Relaxed point defects in GaAl7O12 (R-3)

Each is one defect in a periodic cell, named by the atoms that it adds and removes. Nearby atoms may have rearranged, and its site needn't be the most stable one. Unless it was free, the lattice is the bulk crystal's, which may come from another functional.

One interstitial Mn atom (Al28Ga4MnO48, charge +3, atomic moments summing to 1.9 μB), relaxed in r2SCAN:
81
Lattice="-4.7878 -8.2928 0 -9.5756 0 0 0 -5.5285 -8.7039" pbc="T T T"
Al -11.95 -12.429 -8.473
Al -7.217 -12.42 -8.472
Al -9.592 -8.326 -8.472
O -13.615 -12.253 -7.644
O -8.853 -12.335 -7.649
O -11.059 -11.055 -7.648
O -6.242 -11.05 -7.591
O -8.848 -9.784 -7.65
O -4.053 -9.686 -7.603
O -11.266 -8.165 -7.592
O -6.38 -8.243 -7.6
O -8.608 -6.972 -7.642
O -3.966 -6.951 -7.603
O -6.464 -5.666 -7.593
O -1.748 -5.656 -7.643
Al -11.903 -9.706 -6.791
Al -7.259 -9.73 -6.791
Ga -9.586 -5.529 -6.835
Al -4.812 -5.447 -6.792
Mn -4.798 -8.295 -6.529
Al -4.786 -11.142 -6.271
Al -7.27 -6.883 -6.272
Al -2.338 -6.861 -6.271
Ga -9.586 -11.06 -6.225
O -12.708 -10.923 -5.47
O -5.632 -9.638 -5.457
O -7.907 -8.424 -5.469
O -3.216 -8.346 -5.458
O -5.545 -6.902 -5.458
O -3.356 -5.539 -5.471
O -7.848 -10.934 -5.419
O -10.565 -9.618 -5.42
O -10.325 -6.806 -5.412
O -8.113 -5.534 -5.413
O -5.557 -4.336 -5.418
O -0.743 -4.255 -5.413
Al -9.581 -8.265 -4.59
Al -7.222 -4.159 -4.59
Al -2.38 -4.17 -4.59
Al -4.798 -8.294 -4.244
Al -11.977 -9.69 -4.09
Al -7.205 -9.672 -4.091
Al -9.586 -5.53 -4.099
Al -4.788 -5.521 -4.091
O -8.845 -9.493 -3.313
O -11.077 -8.289 -3.273
O -8.861 -7.02 -3.267
O -11.24 -5.412 -3.267
O -6.451 -5.442 -3.273
O -8.658 -4.157 -3.267
O -3.813 -4.19 -3.313
O -6.524 -2.906 -3.313
O -1.654 -2.857 -3.274
O -13.613 -9.593 -3.238
O -6.305 -8.304 -3.237
O -4.053 -6.984 -3.24
Ga -4.798 -2.766 -2.637
Al -11.956 -6.892 -2.416
Al -7.223 -6.902 -2.416
Al -9.58 -2.797 -2.416
Al -9.592 -8.264 -1.941
Al -7.216 -4.169 -1.942
Al -2.373 -4.159 -1.942
Ga -4.798 -8.295 -1.721
O -7.943 -8.204 -1.083
O -10.515 -6.904 -1.092
O -7.933 -5.649 -1.091
O -3.147 -5.619 -1.084
O -5.543 -4.076 -1.118
O -10.311 -4.041 -1.091
O -8.094 -2.771 -1.084
O -3.292 -2.758 -1.12
O -5.559 -1.469 -1.12
O -12.648 -8.155 -1.045
O -5.783 -6.871 -1.045
O -0.751 -1.567 -1.044
Al -9.587 -5.531 -0.259
Al -4.81 -5.541 -0.268
Al -7.195 -1.371 -0.268
Al -2.392 -1.389 -0.267
Al -4.797 -2.766 -0.112

One interstitial Mn atom (Al28Ga4MnO48, charge +1), loosely relaxed in r2SCAN:
81
Lattice="-4.7878 -8.2928 0 -9.5756 0 0 0 -5.5285 -8.7039" pbc="T T T"
Al -11.907 -12.427 -8.469
Al -7.222 -12.39 -8.468
Al -9.596 -8.352 -8.468
Al -4.787 -8.292 -8.478
O -8.863 -12.352 -7.651
O -13.572 -12.239 -7.657
O -11.053 -11.025 -7.651
O -8.808 -9.791 -7.652
O -8.603 -7.002 -7.656
O -1.763 -5.631 -7.657
O -6.249 -11.063 -7.591
O -4.06 -9.765 -7.619
O -11.231 -8.173 -7.59
O -6.427 -8.182 -7.618
O -3.873 -6.925 -7.617
O -6.456 -5.639 -7.591
Al -11.977 -9.673 -6.788
Al -7.175 -9.668 -6.788
Al -4.785 -5.536 -6.787
Ga -9.574 -5.529 -6.523
Al -4.79 -11.022 -6.289
Al -7.147 -6.925 -6.288
Al -2.422 -6.932 -6.289
Ga -9.574 -11.056 -6.224
O -12.697 -10.959 -5.471
O -5.724 -9.659 -5.464
O -7.926 -8.403 -5.471
O -3.135 -8.423 -5.464
O -5.502 -6.8 -5.463
O -3.312 -5.519 -5.471
O -7.854 -10.943 -5.416
O -10.535 -9.625 -5.416
O -10.371 -6.813 -5.359
O -8.065 -5.576 -5.36
O -5.547 -4.312 -5.416
O -0.711 -4.198 -5.358
Al -4.787 -8.294 -4.712
Al -9.564 -8.287 -4.579
Al -2.392 -4.159 -4.578
Al -7.191 -4.141 -4.578
Al -11.969 -9.662 -4.132
Al -7.17 -9.681 -4.132
Al -4.796 -5.535 -4.132
Al -9.574 -5.528 -3.997
O -13.649 -9.623 -3.352
O -6.296 -8.245 -3.351
O -3.99 -7.009 -3.351
O -8.814 -9.509 -3.295
O -3.827 -4.196 -3.294
O -6.507 -2.879 -3.294
O -11.05 -8.302 -3.24
O -8.86 -7.022 -3.247
O -11.226 -5.398 -3.246
O -6.434 -5.417 -3.239
O -8.637 -4.162 -3.246
O -1.663 -2.862 -3.239
Ga -4.787 -2.763 -2.485
Al -11.94 -6.888 -2.421
Al -7.213 -6.896 -2.422
Al -9.57 -2.8 -2.421
Ga -4.786 -8.294 -2.187
Al -9.577 -8.285 -1.923
Al -7.186 -4.153 -1.922
Al -2.385 -4.148 -1.922
O -12.6 -8.189 -1.054
O -7.906 -8.181 -1.12
O -10.489 -6.895 -1.092
O -5.76 -6.818 -1.056
O -7.935 -5.638 -1.093
O -3.131 -5.648 -1.12
O -10.302 -4.055 -1.092
O -5.554 -4.029 -1.058
O -8.112 -2.757 -1.12
O -3.308 -2.796 -1.059
O -0.79 -1.58 -1.053
O -5.499 -1.469 -1.059
Al -9.575 -5.529 -0.232
Al -4.767 -5.468 -0.242
Al -7.141 -1.43 -0.242
Al -2.455 -1.393 -0.243
Mn -4.787 -8.292 -0.003

One interstitial Mn atom (Al28Ga4MnO48, charge -1, atomic moments summing to 1.9 μB), loosely relaxed in r2SCAN:
81
Lattice="-4.7878 -8.2928 0 -9.5756 0 0 0 -5.5285 -8.7039" pbc="T T T"
Mn -5.025 -13.483 -8.599
Al -11.918 -12.421 -8.457
Al -7.292 -12.338 -8.489
Al -9.609 -8.33 -8.453
Al -4.792 -8.264 -8.475
O -13.503 -12.015 -7.695
O -2.01 -5.61 -7.699
O -8.915 -12.325 -7.646
O -11.066 -10.997 -7.643
O -6.28 -11.042 -7.567
O -8.823 -9.796 -7.637
O -4.071 -9.682 -7.614
O -11.246 -8.16 -7.556
O -6.368 -8.209 -7.592
O -8.465 -7.2 -7.633
O -3.932 -6.933 -7.603
O -6.452 -5.628 -7.55
Al -12.011 -9.654 -6.781
Al -7.177 -9.657 -6.777
Al -4.786 -5.526 -6.775
Ga -9.465 -5.721 -6.569
Al -4.798 -11.077 -6.301
Al -7.119 -6.958 -6.293
Al -2.426 -6.89 -6.311
Ga -9.587 -11.044 -6.226
O -12.701 -10.942 -5.454
O -3.334 -5.505 -5.452
O -7.866 -10.943 -5.407
O -5.713 -9.677 -5.441
O -10.538 -9.618 -5.402
O -7.917 -8.421 -5.438
O -3.137 -8.4 -5.443
O -5.502 -6.799 -5.436
O -5.555 -4.3 -5.407
O -10.395 -6.835 -5.309
O -8.031 -5.614 -5.305
O -0.704 -4.208 -5.314
Al -4.79 -8.293 -4.656
Al -9.569 -8.287 -4.554
Al -2.382 -4.155 -4.581
Al -7.201 -4.136 -4.572
Al -11.983 -9.651 -4.13
Al -7.164 -9.674 -4.126
Al -4.799 -5.537 -4.117
Al -9.595 -5.505 -4.016
O -13.654 -9.617 -3.336
O -8.819 -9.507 -3.292
O -6.29 -8.245 -3.35
O -3.996 -7.012 -3.347
O -6.451 -5.382 -3.25
O -3.842 -4.179 -3.297
O -6.514 -2.86 -3.296
O -11.05 -8.302 -3.229
O -8.863 -7.006 -3.25
O -11.244 -5.401 -3.244
O -8.652 -4.141 -3.246
O -1.682 -2.862 -3.237
Ga -4.801 -2.748 -2.476
Al -11.964 -6.891 -2.395
Al -7.199 -6.886 -2.424
Al -9.595 -2.79 -2.392
Ga -4.758 -8.334 -2.053
Al -9.604 -8.257 -1.917
Al -7.205 -4.148 -1.92
Al -2.391 -4.128 -1.93
O -7.941 -8.158 -1.164
O -3.137 -5.608 -1.161
O -10.478 -6.858 -1.087
O -5.894 -6.59 -1.092
O -8.018 -5.587 -1.094
O -10.324 -4.076 -1.091
O -5.569 -3.977 -1.064
O -8.112 -2.755 -1.142
O -3.326 -2.776 -1.064
O -5.503 -1.45 -1.051
O -12.473 -8.169 -1.029
O -0.849 -1.701 -1.035
Al -4.758 -5.404 -0.257
Al -2.478 -1.361 -0.252
Al -9.615 -5.5 -0.22
Al -7.156 -1.425 -0.224

One interstitial Mn atom (Al28Ga4MnO48, charge -3), loosely relaxed in r2SCAN:
81
Lattice="-4.7878 -8.2928 0 -9.5756 0 0 0 -5.5285 -8.7039" pbc="T T T"
Al -11.947 -12.45 -8.476
Al -7.213 -12.429 -8.476
Al -9.597 -8.342 -8.476
O -8.83 -12.392 -7.708
O -13.609 -12.337 -7.654
O -11.106 -11.071 -7.707
O -8.818 -9.758 -7.708
O -8.67 -6.957 -7.653
O -1.69 -5.632 -7.653
O -6.241 -11.105 -7.581
O -3.982 -9.92 -7.637
O -11.232 -8.164 -7.581
O -6.6 -8.206 -7.636
O -3.811 -6.799 -7.64
O -6.496 -5.659 -7.582
Al -11.903 -9.741 -6.815
Al -7.269 -9.734 -6.815
Mn -4.797 -8.309 -6.772
Ga -9.584 -5.545 -6.817
Al -4.795 -5.455 -6.816
Al -4.786 -11.078 -6.298
Al -7.202 -6.937 -6.298
Al -2.407 -6.914 -6.299
Ga -9.582 -11.075 -5.64
O -12.714 -10.969 -5.496
O -7.931 -8.42 -5.496
O -3.327 -5.542 -5.498
O -7.525 -10.943 -5.405
O -5.601 -9.633 -5.446
O -10.728 -9.36 -5.404
O -3.249 -8.34 -5.442
O -5.546 -6.951 -5.444
O -10.362 -6.78 -5.408
O -8.129 -5.601 -5.406
O -5.712 -4.626 -5.404
O -0.69 -4.26 -5.407
Al -9.569 -8.225 -4.583
Al -7.275 -4.189 -4.581
Al -2.34 -4.221 -4.584
Al -4.799 -8.307 -4.409
Al -7.131 -9.671 -4.119
Al -12.03 -9.647 -4.119
Al -4.811 -5.607 -4.119
Al -9.586 -5.546 -4.118
O -13.672 -9.594 -3.261
O -8.682 -9.232 -3.312
O -6.267 -8.272 -3.262
O -4.035 -7.054 -3.261
O -8.866 -6.94 -3.252
O -11.155 -5.47 -3.255
O -3.657 -4.483 -3.314
O -8.738 -4.225 -3.253
O -6.85 -2.914 -3.311
O -11.076 -8.289 -3.215
O -6.464 -5.461 -3.214
O -1.641 -2.88 -3.213
Ga -4.801 -2.779 -3.16
Al -11.945 -6.893 -2.402
Al -7.239 -6.912 -2.401
Al -9.574 -2.828 -2.402
Al -9.583 -8.306 -1.933
Al -7.195 -4.159 -1.931
Al -2.404 -4.165 -1.934
Ga -4.8 -8.31 -1.806
O -7.891 -8.191 -1.113
O -10.504 -6.915 -1.077
O -7.94 -5.655 -1.077
O -3.148 -5.688 -1.113
O -10.315 -4.067 -1.077
O -8.143 -2.753 -1.113
O -12.665 -8.192 -1.046
O -5.754 -6.887 -1.045
O -5.645 -4.182 -1
O -3.16 -2.809 -1.003
O -0.764 -1.557 -1.045
O -5.59 -1.348 -1.003
Al -4.797 -2.778 -0.34
Al -4.787 -5.547 -0.215
Al -7.2 -1.405 -0.214
Al -2.406 -1.387 -0.215
Al -9.586 -5.545 -0.103

One interstitial Mn atom (Al28Ga4MnO48, charge +5, atomic moments summing to 3.8 μB), relaxed in r2SCAN:
81
Lattice="-4.7878 -8.2928 0 -9.5756 0 0 0 -5.5285 -8.7039" pbc="T T T"
Al -11.939 -12.432 -8.46
Al -7.193 -12.409 -8.454
Al -9.582 -8.325 -8.456
O -8.835 -12.334 -7.654
O -11.041 -11.06 -7.65
O -13.606 -12.241 -7.639
O -6.214 -11.04 -7.577
O -8.838 -9.788 -7.649
O -4.043 -9.623 -7.606
O -6.31 -8.27 -7.606
O -11.265 -8.161 -7.578
O -8.582 -6.978 -7.636
O -4.004 -6.986 -7.607
O -6.451 -5.679 -7.579
O -1.747 -5.661 -7.638
Al -11.877 -9.717 -6.799
Al -7.257 -9.737 -6.8
Ga -9.571 -5.531 -6.841
Al -4.801 -5.433 -6.797
Mn -4.786 -8.295 -6.528
Al -4.771 -11.156 -6.26
Al -7.271 -6.872 -6.258
Al -2.315 -6.853 -6.257
Ga -9.577 -11.059 -6.216
O -12.697 -10.911 -5.477
O -7.882 -8.429 -5.479
O -3.261 -8.32 -5.45
O -5.529 -6.967 -5.451
O -3.358 -5.549 -5.48
O -7.825 -10.929 -5.419
O -10.565 -9.611 -5.421
O -5.568 -9.603 -5.449
O -10.309 -6.802 -5.408
O -8.107 -5.529 -5.406
O -5.542 -4.348 -5.418
O -0.737 -4.255 -5.403
Al -9.566 -8.265 -4.601
Al -7.209 -4.158 -4.597
Al -2.379 -4.181 -4.602
Al -4.782 -8.292 -4.169
Al -11.966 -9.701 -4.081
Al -7.201 -9.665 -4.086
Al -9.57 -5.528 -4.092
Al -4.768 -5.513 -4.075
O -8.838 -9.483 -3.322
O -11.077 -8.279 -3.284
O -8.849 -7.022 -3.259
O -6.437 -5.455 -3.282
O -11.226 -5.406 -3.267
O -8.638 -4.157 -3.263
O -3.789 -4.183 -3.318
O -6.511 -2.915 -3.321
O -1.627 -2.848 -3.275
O -13.587 -9.597 -3.21
O -6.299 -8.319 -3.211
O -4.045 -6.97 -3.214
Ga -4.787 -2.764 -2.671
Al -11.949 -6.886 -2.406
Al -7.208 -6.904 -2.413
Al -9.555 -2.803 -2.408
Al -9.592 -8.258 -1.945
Al -7.199 -4.176 -1.947
Al -2.364 -4.156 -1.94
Ga -4.785 -8.297 -1.682
O -7.946 -8.213 -1.078
O -10.51 -6.904 -1.09
O -7.922 -5.656 -1.086
O -3.135 -5.606 -1.071
O -5.528 -4.091 -1.138
O -10.299 -4.039 -1.094
O -8.07 -2.782 -1.069
O -3.273 -2.742 -1.142
O -5.561 -1.464 -1.142
O -12.637 -8.146 -1.032
O -5.784 -6.878 -1.034
O -0.734 -1.578 -1.03
Al -9.578 -5.533 -0.262
Al -4.804 -5.548 -0.278
Al -7.182 -1.359 -0.272
Al -2.372 -1.396 -0.266
Al -4.79 -2.768 -0.183

One interstitial Mn atom (Al28Ga4MnO48, charge -2, atomic moments summing to 3.1 μB), loosely relaxed in r2SCAN:
81
Lattice="-4.7878 -8.2928 0 -9.5756 0 0 0 -5.5285 -8.7039" pbc="T T T"
Al -11.946 -12.455 -8.436
Al -7.208 -12.426 -8.436
Al -9.601 -8.339 -8.436
O -13.601 -12.358 -7.624
O -8.835 -12.324 -7.581
O -11.046 -11.098 -7.581
O -6.232 -11.089 -7.566
O -3.938 -10.017 -7.576
O -8.874 -9.795 -7.583
O -11.249 -8.162 -7.566
O -6.708 -8.198 -7.575
O -8.692 -6.952 -7.624
O -3.747 -6.707 -7.576
O -6.487 -5.675 -7.566
O -1.676 -5.614 -7.624
Mn -4.795 -8.306 -7.284
Al -11.921 -9.722 -6.774
Al -7.247 -9.726 -6.775
Ga -9.585 -5.544 -6.795
Al -4.801 -5.478 -6.774
Al -4.772 -11.095 -6.251
Al -7.223 -6.939 -6.252
Al -2.397 -6.893 -6.252
Ga -9.584 -11.075 -5.857
O -12.705 -10.979 -5.427
O -7.607 -10.96 -5.44
O -5.642 -9.64 -5.443
O -10.673 -9.418 -5.438
O -7.946 -8.42 -5.428
O -3.223 -8.374 -5.443
O -5.529 -6.915 -5.443
O -10.358 -6.78 -5.375
O -8.13 -5.596 -5.375
O -3.321 -5.529 -5.428
O -5.687 -4.553 -5.436
O -0.693 -4.261 -5.375
Al -9.582 -8.232 -4.562
Al -7.26 -4.198 -4.561
Al -2.341 -4.205 -4.562
Al -4.798 -8.309 -4.492
Al -7.124 -9.665 -4.112
Al -12.036 -9.644 -4.111
Al -4.811 -5.617 -4.11
Al -9.586 -5.544 -4.083
Ga -4.799 -2.78 -3.457
O -13.669 -9.594 -3.261
O -8.72 -9.313 -3.276
O -6.266 -8.276 -3.261
O -4.037 -7.054 -3.261
O -3.71 -4.41 -3.275
O -6.755 -2.909 -3.276
O -11.075 -8.269 -3.246
O -8.866 -6.966 -3.22
O -11.179 -5.456 -3.221
O -6.483 -5.471 -3.246
O -8.714 -4.209 -3.22
O -1.627 -2.893 -3.247
Al -11.966 -6.908 -2.382
Al -7.216 -6.924 -2.382
Al -9.578 -2.801 -2.382
Al -9.585 -8.263 -1.928
Al -7.233 -4.185 -1.929
Al -2.364 -4.186 -1.928
Ga -4.8 -8.31 -1.821
O -7.913 -8.176 -1.072
O -3.124 -5.678 -1.072
O -5.664 -4.278 -1.073
O -8.146 -2.781 -1.073
O -3.069 -2.78 -1.074
O -5.662 -1.283 -1.074
O -12.671 -8.18 -1.036
O -10.502 -6.9 -1.037
O -5.762 -6.899 -1.036
O -7.954 -5.663 -1.037
O -10.302 -4.074 -1.037
Al -4.799 -2.781 -0.953
O -0.749 -1.558 -1.036
Al -4.782 -5.561 -0.188
Al -7.214 -1.405 -0.188
Al -2.398 -1.377 -0.188
Al -9.586 -5.544 -0.115

One interstitial Mn atom (Al28Ga4MnO48, atomic moments summing to 2.9 μB), loosely relaxed in r2SCAN:
81
Lattice="-4.7878 -8.2928 0 -9.5756 0 0 0 -5.5285 -8.7039" pbc="T T T"
Al -11.901 -12.428 -8.474
Al -7.282 -12.34 -8.466
Al -9.605 -8.369 -8.463
Al -4.808 -8.298 -8.478
O -13.529 -12.131 -7.679
O -11.057 -11.015 -7.652
O -8.531 -7.105 -7.677
O -1.943 -5.623 -7.657
O -8.899 -12.34 -7.644
O -6.267 -11.053 -7.567
O -8.812 -9.803 -7.646
O -4.066 -9.731 -7.615
O -11.243 -8.175 -7.564
O -6.405 -8.204 -7.61
O -3.919 -6.952 -7.615
O -6.448 -5.637 -7.567
Al -11.988 -9.671 -6.788
Al -7.178 -9.668 -6.778
Al -4.782 -5.541 -6.782
Ga -9.473 -5.535 -6.549
Al -4.781 -11.039 -6.304
Al -7.138 -6.948 -6.307
Al -2.399 -6.905 -6.291
Ga -9.577 -11.057 -6.225
O -12.684 -10.956 -5.47
O -5.713 -9.674 -5.462
O -7.914 -8.415 -5.461
O -3.122 -8.411 -5.461
O -5.502 -6.8 -5.46
O -3.32 -5.513 -5.461
O -7.855 -10.946 -5.413
O -10.522 -9.622 -5.415
O -5.545 -4.31 -5.409
O -10.354 -6.806 -5.339
O -8.03 -5.591 -5.334
O -0.686 -4.202 -5.341
Al -4.786 -8.296 -4.716
Al -9.552 -8.282 -4.574
Al -2.377 -4.158 -4.584
Al -7.182 -4.139 -4.568
Al -11.955 -9.664 -4.147
Al -7.154 -9.675 -4.127
Al -4.787 -5.537 -4.131
Al -9.57 -5.531 -3.999
O -13.635 -9.646 -3.384
O -6.26 -8.246 -3.367
O -3.948 -7.006 -3.383
O -8.804 -9.515 -3.295
O -11.028 -8.304 -3.252
O -8.83 -7.023 -3.25
O -11.223 -5.4 -3.251
O -3.826 -4.195 -3.297
O -6.501 -2.874 -3.297
O -6.429 -5.409 -3.24
O -8.638 -4.154 -3.248
O -1.668 -2.872 -3.248
Ga -4.788 -2.766 -2.482
Al -11.91 -6.89 -2.407
Al -7.17 -6.912 -2.412
Al -9.588 -2.793 -2.404
Ga -4.648 -8.306 -2.175
Al -9.578 -8.281 -1.927
Al -7.197 -4.161 -1.921
Al -2.386 -4.147 -1.931
O -12.442 -8.171 -1.052
O -7.921 -8.186 -1.137
O -10.449 -6.87 -1.103
O -7.979 -5.616 -1.09
O -3.129 -5.637 -1.143
O -10.31 -4.087 -1.095
O -5.569 -4.017 -1.058
O -8.116 -2.76 -1.142
O -3.336 -2.818 -1.062
O -5.49 -1.475 -1.061
O -5.848 -6.695 -1.027
O -0.878 -1.708 -1.022
Al -9.595 -5.519 -0.23
Al -4.761 -5.442 -0.241
Al -7.14 -1.431 -0.244
Al -2.524 -1.421 -0.238
Mn -5.064 -8.283 -0.02

One interstitial Mn atom (Al28Ga4MnO48, charge +2, atomic moments summing to 1 μB), loosely relaxed in r2SCAN:
81
Lattice="-4.7878 -8.2928 0 -9.5756 0 0 0 -5.5285 -8.7039" pbc="T T T"
Al -11.94 -12.434 -8.468
Al -7.2 -12.419 -8.468
Al -9.583 -8.324 -8.467
O -13.602 -12.266 -7.641
O -8.842 -12.339 -7.648
O -11.05 -11.053 -7.647
O -6.236 -11.053 -7.594
O -8.829 -9.785 -7.648
O -4.034 -9.744 -7.624
O -11.245 -8.173 -7.594
O -6.425 -8.22 -7.627
O -8.609 -6.965 -7.64
O -3.903 -6.912 -7.626
O -6.451 -5.657 -7.595
O -1.725 -5.647 -7.641
Al -11.913 -9.7 -6.782
Al -7.225 -9.71 -6.786
Ga -9.576 -5.53 -6.829
Al -4.795 -5.472 -6.788
Mn -4.786 -8.295 -6.528
Al -4.777 -11.117 -6.269
Al -7.234 -6.889 -6.275
Al -2.348 -6.879 -6.271
Ga -9.572 -11.06 -6.227
O -12.697 -10.933 -5.462
O -7.903 -8.416 -5.463
O -3.337 -5.537 -5.463
O -7.848 -10.943 -5.416
O -5.669 -9.677 -5.431
O -10.539 -9.625 -5.417
O -3.147 -8.369 -5.43
O -10.319 -6.805 -5.408
O -5.539 -6.846 -5.433
O -8.098 -5.537 -5.41
O -5.545 -4.324 -5.416
O -0.73 -4.251 -5.409
Al -9.565 -8.266 -4.59
Al -7.208 -4.155 -4.589
Al -2.372 -4.17 -4.588
Al -4.783 -8.298 -4.282
Al -11.968 -9.674 -4.104
Al -7.178 -9.676 -4.106
Al -9.573 -5.53 -4.104
Al -4.785 -5.53 -4.101
O -8.822 -9.496 -3.308
O -11.052 -8.292 -3.26
O -8.847 -7.017 -3.266
O -11.226 -5.415 -3.264
O -6.442 -5.43 -3.261
O -8.648 -4.157 -3.264
O -3.809 -4.196 -3.306
O -6.513 -2.895 -3.308
O -1.651 -2.867 -3.261
O -13.608 -9.594 -3.241
O -6.288 -8.297 -3.243
O -4.036 -6.992 -3.246
Ga -4.785 -2.764 -2.615
Al -11.944 -6.896 -2.414
Al -7.206 -6.901 -2.415
Al -9.572 -2.795 -2.414
Al -9.576 -8.266 -1.939
Al -7.203 -4.165 -1.939
Al -2.366 -4.16 -1.937
Ga -4.787 -8.297 -1.738
O -7.921 -8.194 -1.092
O -10.499 -6.904 -1.089
O -7.922 -5.646 -1.089
O -3.13 -5.631 -1.092
O -5.536 -4.069 -1.107
O -10.301 -4.044 -1.087
O -8.096 -2.769 -1.092
O -3.285 -2.764 -1.11
O -5.54 -1.467 -1.111
O -12.635 -8.166 -1.045
O -5.763 -6.865 -1.047
O -0.75 -1.565 -1.045
Al -4.787 -5.531 -0.252
Al -9.574 -5.531 -0.249
Al -7.18 -1.387 -0.249
Al -2.395 -1.385 -0.247
Al -4.789 -2.763 -0.071

One interstitial Mn atom (Al28Ga4MnO48, charge +4, atomic moments summing to 2.9 μB), loosely relaxed in r2SCAN:
81
Lattice="-4.7878 -8.2928 0 -9.5756 0 0 0 -5.5285 -8.7039" pbc="T T T"
Al -11.947 -12.428 -8.471
Al -7.22 -12.419 -8.471
Al -9.591 -8.33 -8.471
O -8.85 -12.329 -7.648
O -13.615 -12.241 -7.644
O -11.055 -11.061 -7.648
O -6.23 -11.042 -7.582
O -8.854 -9.785 -7.648
O -4.056 -9.623 -7.605
O -6.323 -8.272 -7.606
O -11.28 -8.16 -7.582
O -8.596 -6.979 -7.642
O -4.019 -6.986 -7.605
O -6.462 -5.681 -7.582
O -1.76 -5.662 -7.643
Al -11.885 -9.717 -6.799
Al -7.275 -9.741 -6.798
Ga -9.586 -5.53 -6.839
Al -4.812 -5.426 -6.799
Mn -4.799 -8.294 -6.531
Al -4.785 -11.163 -6.263
Al -7.289 -6.873 -6.263
Al -2.322 -6.849 -6.264
Ga -9.586 -11.059 -6.222
O -12.711 -10.909 -5.48
O -5.579 -9.603 -5.457
O -7.893 -8.429 -5.48
O -3.275 -8.318 -5.456
O -5.542 -6.966 -5.456
O -3.367 -5.548 -5.48
O -7.837 -10.928 -5.418
O -10.577 -9.611 -5.42
O -10.319 -6.804 -5.414
O -8.117 -5.528 -5.414
O -5.557 -4.349 -5.418
O -0.747 -4.261 -5.413
Al -9.582 -8.26 -4.592
Al -7.225 -4.161 -4.591
Al -2.376 -4.171 -4.591
Al -4.799 -8.294 -4.17
Al -11.972 -9.701 -4.075
Al -7.219 -9.671 -4.074
Al -9.586 -5.53 -4.091
Al -4.78 -5.51 -4.074
O -8.856 -9.487 -3.321
O -11.089 -8.283 -3.284
O -8.862 -7.022 -3.269
O -6.45 -5.454 -3.283
O -11.241 -5.41 -3.268
O -8.655 -4.156 -3.268
O -3.803 -4.184 -3.32
O -6.524 -2.917 -3.321
O -1.644 -2.85 -3.284
O -13.601 -9.596 -3.219
O -6.314 -8.314 -3.218
O -4.057 -6.972 -3.22
Ga -4.798 -2.765 -2.674
Al -11.953 -6.885 -2.413
Al -7.229 -6.902 -2.413
Al -9.577 -2.802 -2.413
Al -9.596 -8.259 -1.945
Al -7.219 -4.175 -1.945
Al -2.367 -4.159 -1.945
Ga -4.797 -8.295 -1.684
O -7.953 -8.211 -1.074
O -10.517 -6.904 -1.09
O -7.931 -5.651 -1.09
O -3.147 -5.607 -1.075
O -5.539 -4.09 -1.138
O -10.31 -4.039 -1.089
O -8.084 -2.777 -1.075
O -3.282 -2.747 -1.139
O -5.572 -1.465 -1.139
O -12.647 -8.144 -1.037
O -5.793 -6.877 -1.038
O -0.741 -1.573 -1.037
Al -4.817 -5.551 -0.284
Al -9.586 -5.531 -0.266
Al -7.2 -1.36 -0.283
Al -2.378 -1.39 -0.283
Al -4.797 -2.767 -0.188
